Relaxed point defects in WLa3Cl3O6 (P63/m)

Each is one defect in a periodic cell, named by the atoms that it adds and removes. Nearby atoms may have rearranged, and its site needn't be the most stable one. Unless it was free, the lattice is the bulk crystal's, which may come from another functional.

N in place of one O atom (Cl18La18NO35W6, charge +1), loosely relaxed in r2SCAN:
78
Lattice="9.4458 0 -5.4472 -4.7229 8.1803 -5.4472 4.7229 8.1803 5.4472" pbc="T T T"
La 6.979 5.557 -6.834
Cl 4.019 6.214 -6.799
La 1.309 7.435 -6.796
Cl 6.817 8.547 -6.774
Cl 3.356 9.748 -6.806
La 5.777 11.493 -6.77
O 5.669 3.869 -5.564
O 0.525 9.497 -5.565
O 7.974 11.184 -5.553
O 8.514 4.253 -5.427
O 1.455 5.216 -5.327
O -0.512 6.862 -5.263
O 3.762 12.496 -5.333
O 6.187 13.388 -5.329
N 9.086 6.931 -4.742
W 9.54 5.209 -4.159
Cl 10.135 2.049 -4.073
La 7.076 2.551 -4.071
La 3.647 4.876 -4.079
W 0.002 5.451 -4.054
Cl -3.357 6.621 -4.069
Cl 6.093 6.587 -4.083
La -1.308 8.907 -4.064
La 8.02 9.144 -4.074
Cl 5.342 10.171 -4.075
La 2.384 10.754 -4.088
La 8.369 13.102 -4.087
W 4.713 13.648 -4.107
Cl 7.392 15.979 -4.1
Cl 2.652 7.782 -4.048
O 9.021 6.98 -3.226
O -0.97 4.293 -2.859
O 1.469 5.155 -2.856
O 3.769 12.509 -2.852
O 6.173 13.404 -2.854
O 4.203 15.045 -2.886
O 8.463 4.323 -2.834
O 10.94 5.155 -2.832
O -0.494 6.818 -2.749
O 5.242 1.314 -2.605
O 3.26 2.936 -2.62
O 5.653 3.853 -2.598
O 0.534 9.516 -2.589
O 9.938 9.537 -2.593
O -1.46 11.136 -2.587
O 7.967 11.192 -2.609
O 0.944 12.053 -2.608
O 10.381 12.068 -2.6
Cl 2.057 0.359 -1.358
W 4.712 2.691 -1.363
La 1.077 3.218 -1.445
La 6.973 5.554 -1.352
Cl 4.016 6.209 -1.358
La 10.798 7.48 -1.385
Cl 6.806 8.55 -1.392
Cl 12.79 9.731 -1.371
Cl 3.351 9.77 -1.357
W 0.004 10.921 -1.364
W 9.435 10.917 -1.353
La 5.768 11.528 -1.354
La 2.336 13.776 -1.362
Cl -0.689 14.39 -1.365
La 1.347 7.505 -1.312
O 3.261 2.92 -0.128
O 5.652 3.861 -0.121
O 0.505 9.538 -0.116
O 9.968 9.523 -0.118
O 7.975 11.156 -0.13
O 0.946 12.065 -0.125
O 1.515 5.06 0.052
O 8.944 6.844 0.051
O 3.783 12.502 0.118
Cl 6.093 6.582 1.349
La 8.121 8.9 1.338
Cl 5.403 10.123 1.325
La 3.679 4.838 1.364
Cl 2.718 7.779 1.361
La 2.385 10.762 1.352

N in place of one O atom (Cl18La18NO35W6, charge +3), loosely relaxed in r2SCAN:
78
Lattice="9.4458 0 -5.4472 -4.7229 8.1803 -5.4472 4.7229 8.1803 5.4472" pbc="T T T"
La 6.72 5.444 -6.777
Cl 3.942 6.211 -6.796
La 1.299 7.477 -6.786
Cl 6.879 8.463 -6.815
Cl 3.352 9.732 -6.798
La 5.758 11.498 -6.709
O 0.482 9.521 -5.554
O 5.569 3.79 -5.514
O 7.978 11.153 -5.546
O 1.463 5.163 -5.412
O 8.441 4.424 -5.302
O 3.777 12.48 -5.303
O 6.183 13.401 -5.323
O -0.475 6.907 -5.041
W 0.019 5.354 -4.189
Cl 10.093 2.154 -4.062
La 3.63 4.856 -4.083
Cl 6.126 6.569 -4.075
La -1.373 9.131 -4.106
La 8.032 9.132 -4.083
Cl 5.336 10.11 -4.098
La 2.387 10.764 -4.086
La 8.36 13.089 -4.085
W 4.71 13.644 -4.065
Cl 7.41 15.982 -4.069
La 7.056 2.54 -4.036
W 9.535 5.262 -4.021
Cl -3.314 6.619 -4.038
Cl 2.681 7.78 -4.039
O 9.108 6.952 -3.748
O -1.019 4.434 -2.877
O 1.457 5.121 -2.937
O 6.179 13.385 -2.86
O 10.96 5.149 -2.778
O 3.752 12.507 -2.84
O 4.196 15.034 -2.819
O 8.523 4.349 -2.711
O 5.23 1.335 -2.585
O 3.245 2.967 -2.581
O 5.666 3.86 -2.572
O -0.173 6.9 -2.562
O 0.555 9.554 -2.556
O -1.462 11.144 -2.578
O 7.935 11.105 -2.621
O 10.305 11.954 -2.586
O 0.926 12.09 -2.595
O 9.875 9.41 -2.536
W 4.702 2.725 -1.364
La 1.05 3.342 -1.415
N -0.726 6.927 -1.408
Cl 6.826 8.487 -1.399
La 5.8 11.467 -1.417
La 2.274 13.786 -1.385
Cl 2.045 0.396 -1.311
La 6.962 5.539 -1.269
Cl 4.062 6.158 -1.345
La 10.819 7.475 -1.289
Cl 3.426 9.841 -1.347
Cl 12.754 9.844 -1.322
W 9.377 10.813 -1.325
W 0.016 10.932 -1.347
Cl -0.681 14.415 -1.318
La 1.651 7.684 -1.226
O 3.234 2.981 -0.093
O 5.641 3.866 -0.088
O 9.951 9.464 -0.065
O 0.559 9.562 -0.059
O 7.921 11.073 -0.126
O 0.95 12.08 -0.112
O 1.437 5.281 0.092
O 8.929 6.836 0.106
O 3.794 12.457 0.054
La 3.687 4.888 1.399
Cl 6.076 6.618 1.386
La 8.083 8.886 1.383
Cl 5.387 10.194 1.374
La 2.384 10.778 1.385
Cl 2.803 7.831 1.456

N in place of one O atom (Cl18La18NO35W6, atomic moments summing to 0.7 μB), loosely relaxed in r2SCAN:
78
Lattice="9.4458 0 -5.4472 -4.7229 8.1803 -5.4472 4.7229 8.1803 5.4472" pbc="T T T"
La 7.035 5.585 -6.788
Cl 4.024 6.191 -6.804
La 1.314 7.435 -6.798
Cl 6.768 8.572 -6.8
Cl 3.358 9.742 -6.8
La 5.782 11.496 -6.805
O 5.673 3.857 -5.558
O 0.521 9.502 -5.564
O 7.983 11.156 -5.559
O 8.524 4.247 -5.371
O 1.458 5.202 -5.321
O -0.511 6.85 -5.287
O 3.775 12.487 -5.328
O 6.188 13.375 -5.322
N 8.93 6.823 -5.215
Cl 10.145 1.967 -4.081
La 7.104 2.554 -4.076
La 3.653 4.856 -4.075
W 0.001 5.447 -4.061
W 9.475 5.355 -4.111
Cl -3.349 6.588 -4.068
Cl 6.044 6.605 -4.083
Cl 2.661 7.784 -4.072
La -1.311 8.905 -4.069
La 8.089 8.998 -4.074
Cl 5.392 10.164 -4.078
La 2.384 10.76 -4.092
La 8.376 13.056 -4.085
W 4.72 13.632 -4.092
Cl 7.385 15.959 -4.087
O 8.921 6.83 -2.91
O 4.21 15.026 -2.852
O -0.954 4.3 -2.841
O 8.47 4.271 -2.841
O 1.468 5.176 -2.845
O 10.935 5.195 -2.826
O -0.502 6.831 -2.792
O 3.772 12.493 -2.846
O 6.182 13.382 -2.844
O 5.242 1.319 -2.598
O 3.259 2.952 -2.601
O 5.662 3.854 -2.602
O 0.525 9.515 -2.594
O 9.953 9.514 -2.604
O -1.459 11.145 -2.592
O 7.978 11.159 -2.602
O 0.951 12.05 -2.6
O 10.39 12.043 -2.593
Cl 2.061 0.371 -1.357
W 4.721 2.71 -1.358
La 1.065 3.269 -1.381
La 7.059 5.585 -1.39
Cl 4.038 6.195 -1.356
La 10.753 7.425 -1.398
Cl 6.779 8.567 -1.365
Cl 12.795 9.733 -1.368
Cl 3.357 9.773 -1.358
W 0.006 10.909 -1.359
W 9.445 10.9 -1.355
La 5.783 11.505 -1.353
La 2.342 13.781 -1.362
Cl -0.682 14.383 -1.355
La 1.361 7.468 -1.347
O 3.263 2.953 -0.117
O 5.67 3.86 -0.124
O 0.517 9.521 -0.115
O 9.958 9.505 -0.125
O 7.981 11.152 -0.122
O 0.95 12.053 -0.119
O 1.484 5.148 0.093
O 8.934 6.839 0.106
O 3.776 12.494 0.128
La 3.662 4.852 1.366
Cl 6.098 6.579 1.356
Cl 2.698 7.787 1.355
La 8.13 8.903 1.357
Cl 5.412 10.143 1.354
La 2.384 10.761 1.367

N in place of one O atom (Cl18La18NO35W6, charge +2, atomic moments summing to 0.7 μB), loosely relaxed in r2SCAN:
78
Lattice="9.4458 0 -5.4472 -4.7229 8.1803 -5.4472 4.7229 8.1803 5.4472" pbc="T T T"
La 6.946 5.536 -6.89
Cl 4.021 6.213 -6.804
La 1.309 7.442 -6.803
Cl 6.828 8.536 -6.771
Cl 3.353 9.741 -6.805
La 5.777 11.465 -6.725
O 5.664 3.868 -5.579
O 0.515 9.498 -5.574
O 7.979 11.189 -5.541
O 8.486 4.291 -5.393
O 1.461 5.217 -5.324
O -0.514 6.863 -5.272
O 3.767 12.498 -5.324
O 6.192 13.401 -5.322
N 9.051 6.945 -4.656
Cl 10.129 2.144 -4.076
La 7.044 2.543 -4.063
La 3.659 4.876 -4.087
W 9.558 5.12 -4.1
W 0.003 5.456 -4.072
Cl -3.366 6.634 -4.082
Cl 6.163 6.573 -4.106
Cl 2.691 7.787 -4.073
La -1.318 8.914 -4.072
La 8.004 9.229 -4.075
Cl 5.328 10.163 -4.062
La 2.384 10.756 -4.088
La 8.374 13.114 -4.087
W 4.715 13.653 -4.093
Cl 7.427 15.99 -4.092
O 9.035 6.92 -3.275
O -0.96 4.297 -2.864
O 1.474 5.186 -2.855
O 4.197 15.05 -2.885
O 8.467 4.29 -2.794
O 10.95 5.098 -2.809
O -0.496 6.829 -2.766
O 3.773 12.51 -2.845
O 6.174 13.414 -2.849
O 5.238 1.32 -2.612
O 3.255 2.941 -2.628
O 5.649 3.861 -2.59
O 0.557 9.527 -2.625
O 9.914 9.507 -2.577
O -1.456 11.122 -2.577
O 7.963 11.2 -2.609
O 10.375 12.043 -2.618
O 0.943 12.058 -2.612
La 1.086 3.233 -1.473
Cl 2.048 0.371 -1.353
W 4.704 2.694 -1.365
Cl 4.018 6.209 -1.364
La 1.382 7.528 -1.44
Cl 6.823 8.535 -1.409
Cl 3.359 9.766 -1.36
Cl 12.793 9.751 -1.373
W 0.011 10.916 -1.373
La 2.332 13.78 -1.363
Cl -0.685 14.392 -1.369
La 6.95 5.542 -1.308
La 10.838 7.498 -1.3
W 9.432 10.906 -1.35
La 5.76 11.531 -1.35
O 3.254 2.932 -0.134
O 5.643 3.862 -0.111
O 0.492 9.514 -0.146
O 9.982 9.523 -0.1
O 7.975 11.145 -0.133
O 0.951 12.05 -0.13
O 1.498 5.069 0.081
O 8.95 6.847 0.054
O 3.783 12.5 0.114
Cl 2.637 7.749 1.347
La 8.107 8.9 1.338
Cl 5.395 10.114 1.318
La 2.397 10.748 1.34
La 3.698 4.832 1.369
Cl 6.082 6.594 1.354
